Relaxed structures: Pm-3m SrTiO3(100) on I4/mcm RbN3(001)

5 cells of SrTiO3(100) on 2 of RbN3(001), with [02-1] along [1-10]; the film is strained by +1.4% and +1.4% in the plane and −0.6% along its normal. The learned potential PET-MAD placed the film on the substrate, for up to three pairs of terminations. DFT then relaxed up to 6 Å on each side of the interface, with the rest of the substrate held and the rest of the film rigid, and the same atoms of each slab alone.

The interface (60 N, 75 O, 20 Rb, 25 Sr and 25 Ti atoms), relaxed in r2SCAN+rVV10:
205
Lattice="6.255 6.255 0 -6.255 6.255 0 0 0 50.4" pbc="T T F"
N -2.279 5.418 6.56
N 3.976 5.418 6.56
N -3.113 6.248 6.555
N 3.142 6.248 6.555
N -3.949 7.075 6.556
N 2.306 7.075 6.556
Rb -3.122 3.125 8.085
Rb -6.246 6.254 8.088
Rb 0.009 6.254 8.088
Rb -3.122 9.38 8.085
N -3.955 5.416 9.923
N 2.3 5.416 9.923
N -3.127 6.25 9.918
N 3.128 6.25 9.918
N -2.299 7.083 9.92
N 3.957 7.083 9.92
N 0.837 2.294 9.978
N 0.006 3.126 9.991
N -0.826 3.956 9.993
N 0.837 8.549 9.978
N 0.006 9.381 9.991
N -0.826 10.211 9.993
Rb 0 0 11.839
Rb -3.128 3.128 11.839
Rb 3.127 3.127 11.839
Rb 0 6.255 11.839
N -0.836 2.291 13.678
N 0 3.127 13.678
N 0.836 3.964 13.678
N -2.291 5.419 13.678
N 3.964 5.419 13.678
N -3.127 6.255 13.678
N 3.127 6.255 13.678
N -3.964 7.091 13.678
N 2.291 7.091 13.678
N -0.836 8.546 13.678
N 0 9.383 13.678
N 0.836 10.219 13.678
Rb 0 0 15.517
Rb -3.128 3.128 15.517
Rb 3.127 3.127 15.517
Rb 0 6.255 15.517
N 0.836 2.291 17.357
N 0 3.127 17.357
N -0.836 3.964 17.357
N -3.964 5.419 17.357
N 2.291 5.419 17.357
N -3.127 6.255 17.357
N 3.127 6.255 17.357
N -2.291 7.091 17.357
N 3.964 7.091 17.357
N 0.836 8.546 17.357
N 0 9.383 17.357
N -0.836 10.219 17.357
Rb 3.138 9.354 19.145
Rb 0.031 6.219 19.21
Rb -0.023 12.476 19.178
Rb 3.107 3.146 19.327
N -3.114 6.19 20.905
N -3.948 7.013 20.859
N -0.77 8.528 20.936
N -0.722 2.266 21.029
N -2.276 5.36 20.959
N 2.358 7.037 20.995
N 0.065 9.35 20.999
N 3.198 6.214 21.071
N 0.905 10.176 21.063
N 0.03 3.15 21.229
N 4.035 5.389 21.154
N 0.778 4.037 21.434
Rb -3.012 3.067 22.73
Rb -5.929 6.174 22.874
Rb -0.431 6.448 22.991
Rb 2.689 4.08 23.738
N -2.88 7.638 24.134
N -3.167 6.508 24.188
N 4.215 6.642 24.207
N 3.076 6.886 24.245
N -3.44 5.368 24.266
N 1.928 7.115 24.3
O -1.866 10.41 26.229
O 1.909 2.84 26.33
O 0.658 5.339 26.271
O -0.619 7.817 26.303
O 0.671 11.607 26.318
O -1.818 4.087 26.404
Ti -3.907 4.636 26.424
Ti 1.088 7.132 26.432
O 1.897 9.121 26.374
O -0.609 1.614 26.472
Ti -0.127 3.392 26.527
Ti 4.848 5.911 26.484
Ti -2.635 8.365 26.486
O -3.12 6.635 26.715
O 3.144 6.557 26.725
Sr 2.42 4.666 28.246
Sr -5.102 7.132 28.248
Sr -0.076 9.672 28.173
O 0.045 3.521 28.327
O -3.812 4.635 28.319
O 5.122 5.83 28.326
Sr -1.335 5.896 28.278
O 1.111 7.221 28.302
Sr 3.626 8.449 28.255
O -2.442 8.635 28.312
O -0.639 1.594 30.23
O -3.129 6.601 30.192
O 3.129 6.576 30.188
O 1.871 2.821 30.264
Ti -0.109 3.398 30.29
O -1.874 4.082 30.251
Ti -3.88 4.646 30.252
O 0.623 5.34 30.281
Ti 4.89 5.886 30.261
Ti 1.122 7.162 30.259
O -0.646 7.831 30.289
Ti -2.607 8.416 30.267
O 1.866 9.073 30.273
O -1.889 10.348 30.321
O 0.635 11.591 30.304
O -0.036 3.441 32.186
O -3.789 4.692 32.186
Sr 2.466 4.692 32.186
Sr -1.287 5.943 32.186
O 4.968 5.943 32.186
Sr -5.04 7.194 32.186
O 1.215 7.194 32.186
O -2.538 8.445 32.186
Sr 3.717 8.445 32.186
Sr -0.036 9.696 32.186
O -0.662 1.564 34.126
O 1.84 2.815 34.126
Ti -0.036 3.441 34.126
O -1.913 4.066 34.126
Ti -3.789 4.692 34.126
O 0.589 5.317 34.126
Ti 4.968 5.943 34.126
O -3.164 6.568 34.126
O 3.091 6.568 34.126
Ti 1.215 7.194 34.126
O -0.662 7.819 34.126
Ti -2.538 8.445 34.126
O 1.84 9.07 34.126
O -1.913 10.321 34.126
O 0.589 11.572 34.126
O -0.036 3.441 36.065
O -3.789 4.692 36.065
Sr 2.466 4.692 36.065
Sr -1.287 5.943 36.065
O 4.968 5.943 36.065
Sr -5.04 7.194 36.065
O 1.215 7.194 36.065
O -2.538 8.445 36.065
Sr 3.717 8.445 36.065
Sr -0.036 9.696 36.065
O -0.662 1.564 38.005
O 1.84 2.815 38.005
Ti -0.036 3.441 38.005
O -1.913 4.066 38.005
Ti -3.789 4.692 38.005
O 0.589 5.317 38.005
Ti 4.968 5.943 38.005
O -3.164 6.568 38.005
O 3.091 6.568 38.005
Ti 1.215 7.194 38.005
O -0.662 7.819 38.005
Ti -2.538 8.445 38.005
O 1.84 9.07 38.005
O -1.913 10.321 38.005
O 0.589 11.572 38.005
O -0.04 3.438 39.923
O -3.793 4.69 39.923
Sr 2.472 4.695 39.875
Sr -1.281 5.946 39.875
O 4.964 5.941 39.923
Sr -5.034 7.197 39.875
O 1.211 7.192 39.923
O -2.542 8.443 39.923
Sr 3.723 8.448 39.875
Sr -0.03 9.699 39.875
O -0.661 1.562 41.877
O 1.839 2.817 41.877
Ti -0.018 3.451 41.925
O -1.914 4.068 41.877
Ti -3.771 4.702 41.925
O 0.59 5.315 41.877
Ti 4.986 5.953 41.925
O -3.163 6.566 41.877
O 3.09 6.57 41.877
Ti 1.233 7.204 41.925
O -0.663 7.821 41.877
Ti -2.52 8.455 41.925
O 1.841 9.068 41.877
O -1.912 10.319 41.877
O 0.588 11.574 41.877
Sr 2.482 4.704 43.573
Sr -1.271 5.955 43.573
Sr -5.024 7.206 43.573
Sr 3.733 8.457 43.573
Sr -0.02 9.708 43.573
O -0.046 3.435 43.805
O -3.799 4.686 43.805
O 4.958 5.937 43.805
O 1.205 7.188 43.805
O -2.548 8.439 43.805

The strained slab of Pm-3m SrTiO3(100) alone (75 O, 25 Sr and 25 Ti atoms), relaxed in r2SCAN+rVV10:
125
Lattice="6.255 6.255 0 -6.255 6.255 0 0 0 30.72" pbc="T T F"
O -0.61 1.594 6.667
O 1.907 2.813 6.667
Ti -0.146 3.37 6.743
O -1.845 4.064 6.667
Ti -3.899 4.621 6.743
O 0.641 5.347 6.668
Ti 4.858 5.872 6.743
O -3.113 6.598 6.668
O 3.159 6.566 6.668
Ti 1.105 7.124 6.743
O -0.595 7.818 6.668
Ti -2.648 8.375 6.744
O 1.892 9.099 6.667
O -1.86 10.351 6.668
O 0.657 11.57 6.667
Sr 2.402 4.646 8.456
Sr -1.351 5.896 8.456
Sr -5.104 7.147 8.456
Sr 3.653 8.398 8.457
Sr -0.1 9.649 8.457
O -0.002 3.442 8.571
O -3.755 4.691 8.571
O 5.003 5.943 8.571
O 1.249 7.195 8.571
O -2.504 8.446 8.571
O -0.636 1.567 10.514
O 1.87 2.808 10.514
Ti -0.13 3.38 10.525
O -1.882 4.059 10.514
Ti -3.883 4.63 10.525
O 0.614 5.32 10.514
Ti 4.874 5.882 10.525
O -3.139 6.571 10.513
O 3.122 6.561 10.513
Ti 1.121 7.133 10.525
O -0.632 7.812 10.514
Ti -2.632 8.384 10.525
O 1.866 9.072 10.514
O -1.887 10.324 10.514
O 0.62 11.565 10.514
O -0.043 3.422 12.44
O -3.796 4.673 12.44
Sr 2.459 4.673 12.44
Sr -1.294 5.924 12.44
O 4.961 5.924 12.44
Sr -5.047 7.175 12.44
O 1.208 7.175 12.44
O -2.545 8.426 12.44
Sr 3.71 8.426 12.44
Sr -0.043 9.677 12.44
O -0.668 1.545 14.379
O 1.833 2.796 14.379
Ti -0.043 3.422 14.379
O -1.92 4.047 14.379
Ti -3.796 4.673 14.379
O 0.583 5.298 14.379
Ti 4.961 5.924 14.379
O -3.17 6.549 14.379
O 3.084 6.549 14.379
Ti 1.208 7.175 14.379
O -0.668 7.8 14.379
Ti -2.545 8.426 14.379
O 1.833 9.051 14.379
O -1.919 10.302 14.379
O 0.583 11.553 14.379
O -0.043 3.422 16.319
O -3.796 4.673 16.319
Sr 2.459 4.673 16.319
Sr -1.294 5.924 16.319
O 4.961 5.924 16.319
Sr -5.047 7.175 16.319
O 1.208 7.175 16.319
O -2.545 8.426 16.319
Sr 3.71 8.426 16.319
Sr -0.043 9.677 16.319
O -0.668 1.545 18.258
O 1.833 2.796 18.258
Ti -0.043 3.422 18.258
O -1.92 4.047 18.258
Ti -3.796 4.673 18.258
O 0.583 5.298 18.258
Ti 4.961 5.924 18.258
O -3.17 6.549 18.258
O 3.084 6.549 18.258
Ti 1.208 7.175 18.258
O -0.668 7.8 18.258
Ti -2.545 8.426 18.258
O 1.833 9.051 18.258
O -1.919 10.302 18.258
O 0.583 11.553 18.258
Sr 2.465 4.676 20.129
Sr -1.288 5.927 20.129
Sr -5.041 7.178 20.129
Sr 3.716 8.429 20.129
Sr -0.037 9.68 20.129
O -0.047 3.419 20.177
O -3.8 4.67 20.177
O 4.957 5.921 20.177
O 1.204 7.172 20.177
O -2.549 8.423 20.177
O -0.668 1.543 22.131
O 1.832 2.798 22.131
O -1.921 4.049 22.131
O 0.583 5.296 22.131
O -3.17 6.547 22.131
O 3.083 6.551 22.131
O -0.67 7.802 22.131
O 1.834 9.049 22.131
O -1.919 10.3 22.131
O 0.581 11.555 22.131
Ti -0.025 3.432 22.179
Ti -3.778 4.683 22.179
Ti 4.979 5.934 22.179
Ti 1.226 7.185 22.179
Ti -2.527 8.436 22.179
Sr 2.475 4.684 23.827
Sr -1.278 5.936 23.827
Sr -5.031 7.187 23.827
Sr 3.726 8.438 23.827
Sr -0.027 9.689 23.827
O -0.053 3.416 24.059
O -3.806 4.667 24.059
O 4.951 5.918 24.059
O 1.198 7.169 24.059
O -2.555 8.42 24.059

The interface (60 N, 75 O, 20 Rb, 25 Sr and 25 Ti atoms), relaxed in r2SCAN+rVV10:
205
Lattice="6.255 6.255 0 -6.255 6.255 0 0 0 51.2" pbc="T T F"
Rb 0.004 6.223 6.825
Rb 0.005 12.478 6.825
N 0.771 2.215 8.423
N -3.121 6.253 8.449
N 3.134 6.253 8.449
N -2.229 7.018 8.444
N 4.026 7.018 8.444
N 0.771 8.47 8.423
N 0.012 3.112 8.452
N -0.748 4.008 8.481
N -4.012 5.487 8.455
N 2.243 5.487 8.455
N 0.013 9.367 8.452
N -0.748 10.263 8.481
Rb -3.128 3.127 10.178
Rb 3.127 3.127 10.178
Rb 0.001 0.003 10.406
Rb 0.002 6.258 10.406
N -0.836 2.291 12.184
N 0 3.127 12.184
N 0.836 3.964 12.184
N -2.291 5.419 12.184
N 3.964 5.419 12.184
N -3.127 6.255 12.184
N 3.127 6.255 12.184
N -3.964 7.091 12.184
N 2.291 7.091 12.184
N -0.836 8.546 12.184
N 0 9.383 12.184
N 0.836 10.219 12.184
Rb 0 0 14.023
Rb -3.128 3.128 14.023
Rb 3.127 3.127 14.023
Rb 0 6.255 14.023
N 0.836 2.291 15.862
N 0 3.127 15.862
N -0.836 3.964 15.862
N -3.964 5.419 15.862
N 2.291 5.419 15.862
N -3.127 6.255 15.862
N 3.127 6.255 15.862
N -2.291 7.091 15.862
N 3.964 7.091 15.862
N 0.836 8.546 15.862
N 0 9.383 15.862
N -0.836 10.219 15.862
Rb 0 0 17.701
Rb -3.128 3.128 17.701
Rb 3.127 3.127 17.701
Rb 0 6.255 17.701
N -0.749 2.288 19.413
N 0.071 3.13 19.47
N 0.891 3.972 19.543
N -2.298 5.417 19.529
N -3.122 6.255 19.539
N -0.815 8.544 19.47
N -0.002 9.393 19.471
N 0.814 10.241 19.475
N 3.94 5.425 19.649
N 3.123 6.273 19.622
N -3.951 7.096 19.556
N 2.308 7.12 19.594
Rb 0.017 12.482 21.228
Rb 0.028 6.409 21.46
Rb -2.93 9.257 21.501
Rb 2.761 9.406 21.569
N -0.827 3.734 22.17
N 0.024 2.989 22.467
N -0.04 9.539 22.736
N 0.878 2.253 22.821
N -2.617 6.57 22.95
N 2.524 6.708 23.348
N -0.438 9.817 23.808
N -2.919 5.913 23.865
N 3.277 7.196 24.092
N -3.249 5.205 24.757
N 4.066 7.717 24.804
N -0.881 10.136 24.845
Rb -5.772 6.484 24.919
Rb -0.663 4.039 24.99
O -0.178 2.146 26.911
O 1.118 4.655 26.959
Ti -3.111 5.214 27.013
O -1.382 5.903 26.976
O -3.947 7.202 26.976
Ti 4.349 7.658 27.022
Ti -0.609 10.128 27.024
O 1.071 10.881 27.026
O -2.627 3.465 27.074
O 4.879 5.922 27.054
O 2.347 7.134 27.116
O -0.107 8.363 27.089
Ti 1.893 2.736 27.161
Ti 0.641 6.472 27.168
O -2.654 9.621 27.154
Sr -5.684 6.449 28.847
Sr 1.866 9.022 28.848
Sr -0.705 3.947 28.875
Sr 3.139 5.233 28.872
O -3.262 5.34 28.913
Sr -1.92 7.706 28.864
O 4.279 7.79 28.926
O -0.737 10.263 28.934
O 1.657 2.755 28.955
O 0.469 6.439 28.956
O -2.63 3.405 30.848
O -0.136 2.14 30.904
Ti 1.853 2.709 30.911
O 1.128 4.642 30.906
Ti -3.15 5.222 30.866
O -1.383 5.889 30.885
O 4.877 5.894 30.863
Ti 0.612 6.457 30.913
O 2.368 7.136 30.861
O -3.885 7.154 30.889
Ti 4.365 7.714 30.864
O -0.122 8.386 30.867
O -2.641 9.631 30.853
Ti -0.636 10.208 30.854
O 1.126 10.891 30.869
O 1.778 2.748 32.803
Sr -0.725 3.999 32.803
O -3.227 5.25 32.803
Sr 3.029 5.25 32.803
Sr -5.729 6.501 32.803
O 0.527 6.501 32.803
Sr -1.976 7.752 32.803
O 4.279 7.752 32.803
Sr 1.778 9.003 32.803
O -0.724 10.254 32.803
O -0.099 2.123 34.743
Ti 1.778 2.748 34.743
O -2.601 3.374 34.743
O 1.152 4.625 34.743
Ti -3.227 5.25 34.743
O -1.35 5.876 34.743
O 4.905 5.876 34.743
Ti 0.527 6.501 34.743
O -3.852 7.127 34.743
O 2.403 7.127 34.743
Ti 4.279 7.752 34.743
O -0.099 8.378 34.743
O -2.601 9.629 34.743
Ti -0.724 10.254 34.743
O 1.152 10.88 34.743
O 1.778 2.748 36.682
Sr -0.725 3.999 36.682
O -3.227 5.25 36.682
Sr 3.029 5.25 36.682
Sr -5.729 6.501 36.682
O 0.527 6.501 36.682
Sr -1.976 7.752 36.682
O 4.279 7.752 36.682
Sr 1.778 9.003 36.682
O -0.724 10.254 36.682
O -0.099 2.123 38.622
Ti 1.778 2.748 38.622
O -2.601 3.374 38.622
O 1.152 4.625 38.622
Ti -3.227 5.25 38.622
O -1.35 5.876 38.622
O 4.905 5.876 38.622
Ti 0.527 6.501 38.622
O -3.852 7.127 38.622
O 2.403 7.127 38.622
Ti 4.279 7.752 38.622
O -0.099 8.378 38.622
O -2.601 9.629 38.622
Ti -0.724 10.254 38.622
O 1.152 10.88 38.622
O 1.775 2.744 40.541
Sr -0.721 4.005 40.493
O -3.229 5.246 40.541
Sr 3.032 5.256 40.493
Sr -5.725 6.507 40.493
O 0.524 6.497 40.541
O 4.277 7.748 40.541
Sr -1.972 7.758 40.493
Sr 1.781 9.009 40.493
O -0.727 10.25 40.541
O -0.101 2.123 42.494
Ti 1.788 2.766 42.542
O -2.599 3.373 42.494
O 1.154 4.623 42.494
Ti -3.216 5.268 42.542
O -1.352 5.876 42.494
O 4.907 5.875 42.494
Ti 0.537 6.519 42.542
O -3.85 7.126 42.494
O 2.401 7.127 42.494
Ti 4.29 7.77 42.542
O -0.097 8.377 42.494
O -2.603 9.629 42.494
Ti -0.714 10.272 42.542
O 1.15 10.88 42.494
Sr -0.713 4.015 44.191
Sr 3.04 5.266 44.191
Sr -5.717 6.517 44.191
Sr -1.964 7.768 44.191
Sr 1.789 9.019 44.191
O 1.771 2.739 44.423
O -3.232 5.241 44.423
O 0.52 6.492 44.423
O 4.274 7.742 44.423
O -0.73 10.245 44.423

The interface (60 N, 75 O, 20 Rb, 25 Sr and 25 Ti atoms), relaxed in r2SCAN+rVV10:
205
Lattice="6.255 6.255 0 -6.255 6.255 0 0 0 51.2" pbc="T T F"
N -3.113 6.248 6.749
N 3.142 6.248 6.749
N -2.279 5.418 6.754
N 3.976 5.418 6.754
N -3.949 7.075 6.75
N 2.306 7.075 6.75
Rb -3.122 3.125 8.279
Rb -6.246 6.254 8.282
Rb 0.009 6.254 8.282
Rb -3.122 9.38 8.279
N -3.955 5.416 10.117
N 2.3 5.416 10.117
N -3.127 6.25 10.112
N 3.128 6.25 10.112
N -2.299 7.083 10.114
N 3.957 7.083 10.114
N 0.837 2.294 10.172
N 0.006 3.126 10.185
N -0.826 3.956 10.187
N 0.837 8.549 10.172
N 0.006 9.381 10.185
N -0.826 10.211 10.187
Rb 0 0 12.033
Rb -3.128 3.128 12.033
Rb 3.127 3.127 12.033
Rb 0 6.255 12.033
N -0.836 2.291 13.872
N 0 3.127 13.872
N 0.836 3.964 13.872
N -2.291 5.419 13.872
N 3.964 5.419 13.872
N -3.127 6.255 13.872
N 3.127 6.255 13.872
N -3.964 7.091 13.872
N 2.291 7.091 13.872
N -0.836 8.546 13.872
N 0 9.383 13.872
N 0.836 10.219 13.872
Rb 0 0 15.712
Rb -3.128 3.128 15.712
Rb 3.127 3.127 15.712
Rb 0 6.255 15.712
N 0.836 2.291 17.551
N 0 3.127 17.551
N -0.836 3.964 17.551
N -3.964 5.419 17.551
N 2.291 5.419 17.551
N -3.127 6.255 17.551
N 3.127 6.255 17.551
N -2.291 7.091 17.551
N 3.964 7.091 17.551
N 0.836 8.546 17.551
N 0 9.383 17.551
N -0.836 10.219 17.551
Rb 3.13 3.134 19.429
Rb -6.233 6.249 19.433
Rb -0.022 6.256 19.434
Rb 3.128 9.371 19.428
N 2.269 7.047 21.147
N -2.341 5.374 21.214
N 3.996 5.446 21.159
N 3.132 6.246 21.151
N -3.127 6.25 21.21
N -3.913 7.127 21.21
N -0.796 2.254 21.433
N 0.002 3.121 21.426
N 0.8 3.988 21.424
N -0.857 8.567 21.402
N 0.001 9.374 21.396
N 0.859 10.18 21.392
Rb 3.142 3.552 23.262
Rb -0.43 6.208 23.284
Rb -5.821 6.277 23.279
Rb 3.11 8.932 23.26
N -3.42 5.105 24.579
N 4.271 5.968 24.595
N -3.127 6.241 24.596
N 3.132 6.241 24.613
N 1.992 6.515 24.595
N -2.833 7.375 24.577
O 2.489 4.26 26.955
O -1.142 5.588 26.953
O -5.095 6.89 26.954
O 3.784 8.218 26.956
O 0.011 9.367 26.957
Sr -0.001 3.112 27.237
Sr -3.758 4.328 27.2
Sr 5.039 5.611 27.205
Sr 1.215 6.868 27.205
Sr -2.503 8.15 27.2
Ti 2.499 4.363 28.849
Ti -1.255 5.613 28.848
O -3.12 6.238 28.839
O 3.134 6.239 28.839
Ti -5.006 6.867 28.849
Ti 3.751 8.116 28.849
O -0.63 1.237 28.93
O 1.881 2.474 28.932
O -1.869 3.75 28.931
O 0.646 4.986 28.93
O -0.631 7.496 28.906
O 1.879 8.73 28.909
Ti -0.003 9.367 28.861
O -1.863 10.002 28.908
O 0.642 11.239 28.907
O 2.525 4.372 30.842
O -1.253 5.629 30.841
O -4.987 6.85 30.842
O 3.746 8.106 30.842
O 0.008 9.366 30.845
Sr 0.002 3.112 30.898
Sr -3.751 4.361 30.896
Sr 5.008 5.614 30.897
Sr 1.252 6.865 30.897
Sr -2.499 8.117 30.896
O -0.62 1.235 32.768
O 1.882 2.486 32.768
O -1.871 3.737 32.768
Ti 2.507 4.363 32.768
O 0.631 4.988 32.768
Ti -1.246 5.614 32.768
O -3.122 6.239 32.768
O 3.133 6.239 32.768
Ti -4.998 6.865 32.768
O -0.62 7.49 32.768
Ti 3.758 8.116 32.768
O 1.882 8.741 32.768
Ti 0.006 9.367 32.768
O -1.871 9.992 32.768
O 0.631 11.243 32.768
Sr 0.006 3.112 34.708
Sr -3.748 4.363 34.708
O 2.507 4.363 34.708
O -1.246 5.614 34.708
Sr 5.01 5.614 34.708
O -4.998 6.865 34.708
Sr 1.256 6.865 34.708
Sr -2.496 8.116 34.708
O 3.758 8.116 34.708
O 0.006 9.367 34.708
O -0.62 1.235 36.648
O 1.882 2.486 36.648
O -1.871 3.737 36.648
Ti 2.507 4.363 36.648
O 0.631 4.988 36.648
Ti -1.246 5.614 36.648
O -3.122 6.239 36.648
O 3.133 6.239 36.648
Ti -4.998 6.865 36.648
O -0.62 7.49 36.648
Ti 3.758 8.116 36.648
O 1.882 8.741 36.648
Ti 0.006 9.367 36.648
O -1.871 9.992 36.648
O 0.631 11.243 36.648
Sr 0.006 3.112 38.587
Sr -3.748 4.363 38.587
O 2.507 4.363 38.587
O -1.246 5.614 38.587
Sr 5.01 5.614 38.587
O -4.998 6.865 38.587
Sr 1.256 6.865 38.587
Sr -2.496 8.116 38.587
O 3.758 8.116 38.587
O 0.006 9.367 38.587
O -0.58 1.246 40.512
O 1.919 2.51 40.512
O -1.834 3.761 40.512
Ti 2.419 4.319 40.497
O 0.671 5 40.512
Ti -1.334 5.57 40.497
O -3.082 6.251 40.512
O 3.17 6.263 40.512
Ti -5.087 6.821 40.497
O -0.583 7.514 40.512
Ti 3.67 8.072 40.497
O 1.922 8.752 40.512
Ti -0.083 9.323 40.497
O -1.831 10.004 40.512
O 0.667 11.267 40.512
O 2.548 4.381 42.45
O -1.205 5.632 42.45
O -4.958 6.883 42.45
O 3.799 8.134 42.45
O 0.046 9.385 42.45
Sr -0.054 3.084 42.559
Sr -3.807 4.335 42.559
Sr 4.95 5.586 42.559
Sr 1.197 6.837 42.559
Sr -2.556 8.088 42.559
Ti 2.405 4.316 44.278
Ti -1.348 5.567 44.278
Ti -5.101 6.818 44.278
Ti 3.656 8.069 44.278
Ti -0.097 9.32 44.278
O -0.546 1.249 44.36
O 1.941 2.533 44.363
O -1.812 3.784 44.363
O 0.705 5.002 44.36
O -3.048 6.253 44.36
O 3.192 6.286 44.363
O -0.561 7.537 44.363
O 1.956 8.755 44.36
O -1.797 10.006 44.36
O 0.69 11.29 44.363

The strained slab of Pm-3m SrTiO3(100) alone (75 O, 25 Sr and 25 Ti atoms), relaxed in r2SCAN+rVV10:
125
Lattice="6.255 6.255 0 -6.255 6.255 0 0 0 30.72" pbc="T T F"
O 2.522 4.363 6.658
O -1.228 5.614 6.658
O -4.986 6.869 6.658
O 3.773 8.123 6.658
O 0.017 9.373 6.657
Sr -0.006 3.105 6.892
Sr -3.758 4.353 6.892
Sr 5 5.602 6.893
Sr 1.242 6.854 6.893
Sr -2.509 8.112 6.893
Ti 2.497 4.356 8.544
Ti -1.257 5.607 8.544
Ti -5.008 6.858 8.543
Ti 3.75 8.108 8.543
Ti -0.003 9.359 8.544
O -0.615 1.232 8.592
O 1.885 2.486 8.593
O -1.868 3.738 8.593
O 0.638 4.985 8.593
O -3.116 6.236 8.59
O 3.136 6.24 8.589
O -0.617 7.491 8.59
O 1.886 8.739 8.591
O -1.866 9.989 8.592
O 0.634 11.244 8.591
O 2.517 4.364 10.537
O -1.236 5.616 10.537
O -4.989 6.865 10.537
O 3.766 8.116 10.537
O 0.015 9.367 10.537
Sr 0.005 3.109 10.591
Sr -3.747 4.36 10.591
Sr 5.01 5.61 10.591
Sr 1.258 6.862 10.591
Sr -2.495 8.113 10.591
O -0.612 1.235 12.462
O 1.89 2.486 12.462
O -1.864 3.737 12.462
Ti 2.515 4.362 12.462
O 0.639 4.988 12.462
Ti -1.238 5.613 12.462
O -3.115 6.239 12.462
O 3.141 6.239 12.462
Ti -4.991 6.864 12.462
O -0.613 7.49 12.462
Ti 3.766 8.115 12.462
O 1.889 8.741 12.462
Ti 0.013 9.366 12.462
O -1.863 9.992 12.462
O 0.638 11.243 12.462
Sr 0.013 3.111 14.402
Sr -3.74 4.362 14.402
O 2.515 4.362 14.402
O -1.238 5.613 14.402
Sr 5.017 5.613 14.402
O -4.991 6.864 14.402
Sr 1.264 6.864 14.402
Sr -2.489 8.115 14.402
O 3.766 8.115 14.402
O 0.013 9.366 14.402
O -0.612 1.235 16.341
O 1.89 2.486 16.341
O -1.864 3.737 16.341
Ti 2.515 4.362 16.341
O 0.639 4.988 16.341
Ti -1.238 5.613 16.341
O -3.115 6.239 16.341
O 3.141 6.239 16.341
Ti -4.991 6.864 16.341
O -0.613 7.49 16.341
Ti 3.766 8.115 16.341
O 1.889 8.741 16.341
Ti 0.013 9.366 16.341
O -1.863 9.992 16.341
O 0.638 11.243 16.341
Sr 0.013 3.111 18.281
Sr -3.74 4.362 18.281
O 2.515 4.362 18.281
O -1.238 5.613 18.281
Sr 5.017 5.613 18.281
O -4.991 6.864 18.281
Sr 1.264 6.864 18.281
Sr -2.489 8.115 18.281
O 3.766 8.115 18.281
O 0.013 9.366 18.281
O -0.572 1.246 20.206
O 1.926 2.51 20.206
O -1.827 3.761 20.206
Ti 2.427 4.318 20.19
O 0.679 4.999 20.206
Ti -1.326 5.569 20.19
O -3.074 6.25 20.206
O 3.177 6.263 20.206
Ti -5.079 6.82 20.19
O -0.576 7.514 20.206
Ti 3.678 8.071 20.19
O 1.93 8.752 20.206
Ti -0.075 9.322 20.19
O -1.823 10.003 20.206
O 0.675 11.267 20.206
O 2.555 4.381 22.144
O -1.198 5.632 22.144
O -4.951 6.883 22.144
O 3.806 8.134 22.144
O 0.053 9.385 22.144
Sr -0.047 3.084 22.252
Sr -3.8 4.335 22.252
Sr 4.957 5.586 22.252
Sr 1.204 6.837 22.252
Sr -2.549 8.088 22.252
Ti 2.412 4.316 23.972
Ti -1.341 5.567 23.972
Ti -5.094 6.818 23.972
Ti 3.663 8.069 23.972
Ti -0.09 9.32 23.972
O -0.538 1.249 24.054
O 1.948 2.532 24.057
O -1.805 3.783 24.057
O 0.713 5.002 24.054
O -3.04 6.253 24.054
O 3.199 6.285 24.057
O -0.554 7.536 24.057
O 1.964 8.755 24.054
O -1.789 10.006 24.054
O 0.697 11.289 24.057
